Relaxed surfaces of BaLa3W8Si8C4 (P4/mmm)

Miller indices refer to the conventional cell with roughly a = 6.0 Å, c = 11.2 Å. A slab's termination, or an adsorbate's site, needn't be the most stable one. Unless it was free, the lattice is the bulk crystal's, which may come from another functional.

A (001) slab with BaLa beyond the crystal's formula (Ba2C4La4Si8W8), relaxed in r2SCAN:
26
Lattice="5.9869 0 0 0 5.9869 0 0 0 26.9353" pbc="T T F"
Ba 0 0 7.742
La 2.993 2.993 8.203
Si 2.993 0 9.16
Si 0 2.993 9.16
C 0 0 10.587
W 1.484 1.484 10.742
W 4.502 1.484 10.742
C 2.993 2.993 10.669
W 1.484 4.502 10.742
W 4.502 4.502 10.742
Si 2.993 0 12.219
Si 0 2.993 12.219
La 0 0 13.468
La 2.993 2.993 13.468
Si 2.993 0 14.716
Si 0 2.993 14.716
W 1.484 1.484 16.193
W 4.502 1.484 16.193
W 1.484 4.502 16.193
W 4.502 4.502 16.193
C 0 0 16.348
C 2.993 2.993 16.266
Si 2.993 0 17.775
Si 0 2.993 17.775
La 2.993 2.993 18.732
Ba 0 0 19.194

A (001) slab with Ba2La2Si2 beyond the crystal's formula (Ba4C8La8Si18W16), relaxed in r2SCAN:
54
Lattice="8.4667 0 0 0 8.4667 0 0 0 29.5179" pbc="T T F"
Si 2.117 2.117 8.121
Ba 4.295 4.295 8.96
Ba 8.405 8.405 8.96
La 4.166 0.067 9.414
La 0.067 4.166 9.414
Si 2.117 2.117 10.448
Si 6.35 2.117 10.436
Si 2.117 6.35 10.436
Si 6.35 6.35 10.441
C 4.233 0.001 12.021
W 6.351 0.004 12.022
W 4.239 2.137 12.024
W 8.461 2.096 12.024
C 0.001 4.233 12.021
W 2.137 4.239 12.024
C 4.238 4.238 11.96
W 6.349 4.229 12.022
W 4.229 6.349 12.022
W 0.004 6.351 12.022
W 2.096 8.461 12.024
C 8.462 8.462 11.96
Si 2.117 2.117 13.519
Si 6.35 2.117 13.514
Si 2.117 6.35 13.514
Si 6.35 6.35 13.516
La 0 0 14.759
La 4.233 0 14.759
La 0 4.233 14.759
La 4.233 4.233 14.759
Si 2.117 2.117 16.002
Si 6.35 2.117 16.004
Si 2.117 6.35 16.004
Si 6.35 6.35 15.999
C 4.234 -0.001 17.497
W 6.37 0.006 17.494
W 4.237 2.118 17.496
W 8.463 2.115 17.496
C -0.001 4.234 17.497
W 2.118 4.237 17.496
W 6.33 4.227 17.494
W 4.227 6.33 17.494
W 0.006 6.37 17.494
W 2.115 8.463 17.496
C 0.004 0.004 17.558
C 4.229 4.229 17.558
Si 2.117 2.117 19.076
Si 6.35 2.117 19.082
Si 2.117 6.35 19.082
Si 6.35 6.35 19.07
La 8.399 4.301 20.104
La 4.301 8.399 20.104
Ba 0.061 0.061 20.557
Ba 4.172 4.172 20.557
Si 6.35 6.35 21.397

A (001) slab with Ba3C2La5Si8W8 beyond the crystal's formula (Ba6C14La14Si32W32), relaxed in r2SCAN:
98
Lattice="8.4667 0 0 0 8.4667 0 0 0 38.0706" pbc="T T F"
Ba 0 0 7.713
Ba 4.233 4.233 7.713
La 0 4.233 8.197
La 4.233 0 8.28
Si 2.152 2.081 9.165
Si 6.315 2.081 9.165
Si 2.152 6.386 9.165
Si 6.315 6.386 9.165
C 0 0 10.638
C 4.233 4.233 10.638
W 1.988 0 10.717
W 6.478 0 10.717
W 0 2.136 10.729
W 4.233 2.245 10.717
C 0 4.233 10.731
W 2.098 4.233 10.729
W 6.369 4.233 10.729
W 4.233 6.222 10.717
W 0 6.331 10.729
Si 2.162 2.071 12.196
Si 6.304 2.071 12.196
Si 2.162 6.396 12.196
Si 6.304 6.396 12.196
La 4.233 0 13.437
La 0 0 13.468
La 0 4.233 13.478
La 4.233 4.233 13.468
Si 2.119 2.114 14.697
Si 6.347 2.114 14.697
Si 2.119 6.353 14.697
Si 6.347 6.353 14.697
C 0 0 16.2
W 2.117 0 16.214
C 4.233 0 16.241
W 6.35 0 16.214
W 0 2.114 16.211
W 4.233 2.116 16.214
C 0 4.233 16.248
W 2.119 4.233 16.211
C 4.233 4.233 16.2
W 6.347 4.233 16.211
W 0 6.353 16.211
W 4.233 6.351 16.214
Si 2.116 2.117 17.739
Si 6.351 2.117 17.739
Si 2.116 6.349 17.739
Si 6.351 6.349 17.739
Ba 0 0 19.035
La 4.233 0 19.035
La 0 4.233 19.035
Ba 4.233 4.233 19.035
Si 2.116 2.117 20.332
Si 6.351 2.117 20.332
Si 2.116 6.349 20.332
Si 6.351 6.349 20.332
C 4.233 0 21.83
C 0 4.233 21.823
C 0 0 21.87
W 2.117 0 21.856
W 6.35 0 21.856
W 0 2.114 21.859
W 4.233 2.116 21.856
W 2.119 4.233 21.859
C 4.233 4.233 21.87
W 6.347 4.233 21.859
W 0 6.353 21.859
W 4.233 6.351 21.856
Si 2.119 2.114 23.374
Si 6.347 2.114 23.374
Si 2.119 6.353 23.374
Si 6.347 6.353 23.374
La 0 0 24.603
La 4.233 0 24.634
La 0 4.233 24.593
La 4.233 4.233 24.603
Si 2.162 2.071 25.875
Si 6.304 2.071 25.875
Si 2.162 6.396 25.875
Si 6.304 6.396 25.875
W 0 2.136 27.342
C 0 4.233 27.339
W 2.098 4.233 27.342
W 6.369 4.233 27.342
W 0 6.331 27.342
C 0 0 27.433
W 1.988 0 27.353
W 6.478 0 27.353
W 4.233 2.245 27.353
C 4.233 4.233 27.433
W 4.233 6.222 27.353
Si 2.152 2.081 28.905
Si 6.315 2.081 28.905
Si 2.152 6.386 28.905
Si 6.315 6.386 28.905
La 4.233 0 29.79
La 0 4.233 29.874
Ba 0 0 30.358
Ba 4.233 4.233 30.358
